Relaxed crystal structures

Zr3O2 (R-3m), relaxed in r2SCAN:
{"group": "R-3m", "cell": {"a": 3.257, "c": 23.571}, "sites": [["Zr", "3a", 0, 0, 0], ["Zr", "6c", 0, 0, 0.2206], ["O", "6c", 0, 0, 0.3896]]}

Zr3O2 (Cmc21), relaxed in r2SCAN:
{"group": "Cmc2_1", "cell": {"a": 3.202, "b": 35.197, "c": 5.231}, "sites": [["Zr", "4a", 0, 0.5206, 0], ["Zr", "4a", 0, 0.0682, 0.4948], ["Zr", "4a", 0, 0.6058, -0.0095], ["Zr", "4a", 0, 0.6535, 0.5113], ["Zr", "4a", 0, 0.1841, 0.0159], ["Zr", "4a", 0, 0.2356, 0.491], ["O", "4a", 0, 0.0133, 0.3005], ["O", "4a", 0, 0.0637, 0.9056], ["O", "4a", 0, 0.1229, 0.2643], ["O", "4a", 0, 0.7085, 0.7482]]}

Zr3O2 (Cmc21), relaxed in r2SCAN:
{"group": "Cmc2_1", "cell": {"a": 3.207, "b": 52.855, "c": 5.234}, "sites": [["Zr", "4a", 0, 0.5137, 0.0031], ["Zr", "4a", 0, 0.0453, 0.4979], ["Zr", "4a", 0, 0.5704, 0.9937], ["Zr", "4a", 0, 0.6015, 0.5154], ["Zr", "4a", 0, 0.1232, 0.0157], ["Zr", "4a", 0, 0.1535, 0.4935], ["Zr", "4a", 0, 0.681, 1], ["Zr", "4a", 0, 0.2088, 0.4934], ["Zr", "4a", 0, 0.2389, 0.0134], ["O", "4a", 0, 0.0088, 0.3034], ["O", "4a", 0, 0.0423, 0.9092], ["O", "4a", 0, 0.0823, 0.2639], ["O", "4a", 0, 0.6413, 0.7595], ["O", "4a", 0, 0.6811, 0.417], ["O", "4a", 0, 0.7209, 0.7591]]}

Zr3O2 (P3121), relaxed in r2SCAN:
{"group": "P3_121", "cell": {"a": 5.221, "c": 9.635}, "sites": [["Zr", "3a", 0.9725, 0, "1/3"], ["Zr", "6c", 0.3352, 0.67, 0.1674], ["O", "6c", 0.0051, 0.4303, 0.3329]]}

Zr3O2 (Cm), relaxed in r2SCAN:
{"group": "Cm", "cell": {"a": 44.595, "b": 9.599, "c": 5.254, "beta": 96.6}, "sites": [["Zr", "2a", 0, 0, 0], ["Zr", "4b", 0, 0.3333, -0.0002], ["Zr", "2a", 0.5348, 0, 0.5337], ["Zr", "4b", 0.5347, 0.333, 0.5335], ["Zr", "2a", 0.5685, 0, 0.067], ["Zr", "4b", 0.5685, 0.333, 0.0657], ["Zr", "2a", 0.1045, 0, 0.6001], ["Zr", "4b", 0.1062, 0.3312, 0.5984], ["Zr", "2a", 0.6359, 0, 0.1238], ["Zr", "4b", 0.6359, 0.3347, 0.1199], ["Zr", "2a", 0.6737, 0, 0.6839], ["Zr", "4b", 0.6736, 0.3319, 0.676], ["Zr", "2a", 0.1989, 0, 0.1946], ["Zr", "4b", 0.1977, 0.3337, 0.2062], ["Zr", "2a", 0.2386, 0, 0.7529], ["Zr", "4b", 0.238, 0.3335, 0.7459], ["Zr", "2a", 0.761, 0, 0.262], ["Zr", "4b", 0.7617, 0.3331, 0.2718], ["Zr", "2a", 0.8024, 0, 0.8256], ["Zr", "4b", 0.801, 0.3315, 0.8153], ["Zr", "2a", 0.326, 0, 0.322], ["Zr", "4b", 0.3262, 0.3335, 0.3402], ["Zr", "2a", 0.3631, 0, 0.8478], ["Zr", "4b", 0.3637, 0.3314, 0.8593], ["Zr", "2a", 0.8936, 0, 0.3935], ["Zr", "4b", 0.8954, 0.3351, 0.3974], ["Zr", "2a", 0.4313, 0, 0.9305], ["Zr", "4b", 0.4314, 0.3337, 0.9325], ["Zr", "2a", 0.4654, 0, 0.4656], ["Zr", "4b", 0.4652, 0.3337, 0.4658], ["O", "2a", -0.0001, 0, 0.4062], ["O", "4b", 0, 0.3333, 0.4062], ["O", "2a", 0.0416, 0, 0.8371], ["O", "4b", 0.0416, 0.3338, 0.8379], ["O", "2a", 0.0615, 0, 0.3584], ["O", "4b", 0.0621, 0.334, 0.3608], ["O", "2a", 0.1025, 0, 0.0058], ["O", "4b", 0.1023, 0.3336, 0.0046], ["O", "4b", 0.1502, 0.3344, 0.4068], ["O", "4b", 0.7179, 0.3344, 0.4756], ["O", "2a", 0.7172, 0, 0.9709], ["O", "4b", 0.2821, 0.3359, 0.5398], ["O", "2a", 0.2814, 0, 0.042], ["O", "2a", 0.8494, 0, 0.1152], ["O", "2a", 0.8976, 0, 0.8073], ["O", "4b", 0.8974, 0.3331, 0.8056], ["O", "2a", 0.9378, 0, 0.2399], ["O", "4b", 0.9382, 0.3329, 0.2385], ["O", "2a", 0.9583, 0, 0.757], ["O", "4b", 0.9583, 0.3332, 0.7559]]}

Zr18O11 (Cmc21), no spin, relaxed in r2SCAN:
{"group": "Cmc2_1", "cell": {"a": 9.617, "b": 35.228, "c": 5.223}, "sites": [["Zr", "4a", 0, 0.5206, 0], ["Zr", "8b", 0.3326, 0.5208, -0.0016], ["Zr", "4a", 0, 0.0664, 0.4978], ["Zr", "8b", 0.3321, 0.0684, 0.4942], ["Zr", "4a", 0, 0.6056, 0.9903], ["Zr", "8b", 0.3347, 0.6062, 0.9889], ["Zr", "4a", 0, 0.6534, 0.5109], ["Zr", "8b", 0.3321, 0.6536, 0.5065], ["Zr", "4a", 0, 0.186, 0.015], ["Zr", "8b", 0.3331, 0.1834, 0.0153], ["Zr", "4a", 0, 0.2362, 0.4978], ["Zr", "8b", 0.3334, 0.2354, 0.4924], ["O", "4a", 0, 0.0128, 0.2984], ["O", "8b", 0.3339, 0.0135, 0.3003], ["O", "4a", 0, 0.0641, 0.9079], ["O", "8b", 0.334, 0.0635, 0.9055], ["O", "8b", 0.3345, 0.1234, 0.2618], ["O", "4a", 0, 0.7085, 0.7486], ["O", "8b", 0.332, 0.7086, 0.7486]]}

Zr3O2 (Pmn21), relaxed in r2SCAN:
{"group": "Pmn2_1", "cell": {"a": 3.189, "b": 9.034, "c": 5.033}, "sites": [["Zr", "2a", 0, 0.1135, 0.4835], ["Zr", "2a", 0, 0.7495, 0.5], ["Zr", "2a", 0, 0.564, 0.029], ["O", "2a", 0, 0.0768, 0.9698], ["O", "2a", 0, 0.3325, 0.265]]}

Zr3O2 (P6122), relaxed in r2SCAN:
{"group": "P6_122", "cell": {"a": 5.166, "c": 19.533}, "sites": [["Zr", "6a", 0.9705, 0, 0], ["Zr", "6b", 0.3343, 0.6686, 0.25], ["Zr", "6b", 0.6684, 0.3368, 0.25], ["O", "12c", 0.0092, 0.4467, 0.0001]]}

Zr3O2 (Ama2), relaxed in r2SCAN:
{"group": "Ama2", "cell": {"a": 6.431, "b": 9.06, "c": 5.203}, "sites": [["Zr", "4b", 0.25, 0.0143, 0.0134], ["Zr", "8c", -0.0007, 0.3324, 0.0037], ["O", "4b", 0.25, 0.9962, 0.433], ["O", "4b", 0.25, 0.2123, 0.7869]]}

Zr12O11 (Pmm2), no spin, relaxed in r2SCAN:
{"group": "Pmm2", "cell": {"a": 6.396, "b": 9.136, "c": 5.265}, "sites": [["Zr", "1a", 0, 0, 0.985], ["Zr", "1c", 0.5, 0, -0.0002], ["Zr", "1b", 0, 0.5, 0.4911], ["Zr", "1d", 0.5, 0.5, 0.4902], ["Zr", "4i", 0.2497, 0.3332, -0.0072], ["Zr", "4i", 0.2494, 0.1663, 0.4947], ["O", "1c", 0.5, 0, 0.4047], ["O", "1b", 0, 0.5, 0.8973], ["O", "1d", 0.5, 0.5, 0.8976], ["O", "2g", 0, 0.2051, 0.7881], ["O", "2h", 0.5, 0.2027, 0.7933], ["O", "2g", 0, 0.2933, 0.2915], ["O", "2h", 0.5, 0.2968, 0.2882]]}

Zr3O2 (Cm), relaxed in r2SCAN:
{"group": "Cm", "cell": {"a": 8.312, "b": 60.91, "c": 5.239, "beta": 129.06}, "sites": [["Zr", "2a", 0, 0, 0], ["Zr", "2a", 0.5002, 0, 0.5002], ["Zr", "4b", 0.2501, 0.0252, 0.7499], ["Zr", "4b", 0.7501, 0.0252, 0.25], ["Zr", "4b", 0.2501, 0.0495, 0.2503], ["Zr", "4b", 0.7501, 0.0496, 0.7504], ["Zr", "4b", 0.0009, 0.0769, 0.4952], ["Zr", "4b", 0.4991, 0.0769, 0.9933], ["Zr", "4b", 0.2502, 0.0982, 0.2379], ["Zr", "4b", 0.75, 0.0984, 0.7395], ["Zr", "4b", 0.2495, 0.1261, 0.76], ["Zr", "4b", 0.7493, 0.1262, 0.2617], ["Zr", "4b", -0.0024, 0.1432, 0.0096], ["Zr", "4b", 0.5023, 0.1433, 0.5142], ["Zr", "4b", 0.0008, 0.1727, 0.5158], ["Zr", "4b", 0.5003, 0.1726, 0.0122], ["Zr", "4b", 0.2541, 0.1888, 0.2627], ["Zr", "4b", 0.7537, 0.189, 0.7651], ["Zr", "4b", 0.2518, 0.219, 0.765], ["Zr", "4b", 0.7515, 0.219, 0.2579], ["Zr", "4b", -0.0002, 0.2348, 0.0076], ["Zr", "4b", 0.4999, 0.2349, 0.5128], ["O", "2a", -0.0001, 0, 0.4068], ["O", "2a", 0.5003, 0, 0.9072], ["O", "4b", 0, 0.0303, 0.7971], ["O", "4b", 0.5002, 0.0303, 0.2973], ["O", "4b", -0.0002, 0.0449, 0.2997], ["O", "4b", 0.5003, 0.0449, 0.8002], ["O", "4b", 0.0004, 0.0742, 0.9055], ["O", "4b", 0.4998, 0.0742, 0.4048], ["O", "4b", 0.0004, 0.1086, 0.2602], ["O", "4b", 0.4999, 0.1085, 0.7592], ["O", "4b", 0.2508, 0.1579, 0.5133], ["O", "4b", 0.7511, 0.1575, 0.508], ["O", "4b", 0.0022, 0.2038, 0.2639], ["O", "4b", 0.5025, 0.204, 0.2618], ["O", "4b", 0.2503, 0.25, 0.5099]]}

Zr3O2 (R3m), relaxed in r2SCAN:
{"group": "R3m", "cell": {"a": 8.999, "c": 9.643}, "sites": [["Zr", "3a", 0, 0, 0], ["Zr", "3a", 0, 0, 0.3316], ["Zr", "3a", 0, 0, 0.6703], ["Zr", "18c", 0.3303, -0.0013, 0.1672], ["O", "9b", 0.1401, 0.8599, 0.337], ["O", "9b", 0.1424, 0.8576, 0.6641]]}

Zr3O2 (Imm2), relaxed in r2SCAN:
{"group": "Imm2", "cell": {"a": 6.462, "b": 8.941, "c": 5.199}, "sites": [["Zr", "2a", 0, 0, 0], ["Zr", "2b", 0, 0.5, 0.5037], ["Zr", "8e", 0.2506, 0.3315, -0.004], ["O", "2a", 0, 0, 0.4198], ["O", "2b", 0, 0.5, 0.9231], ["O", "4d", 0, 0.2153, 0.7734]]}
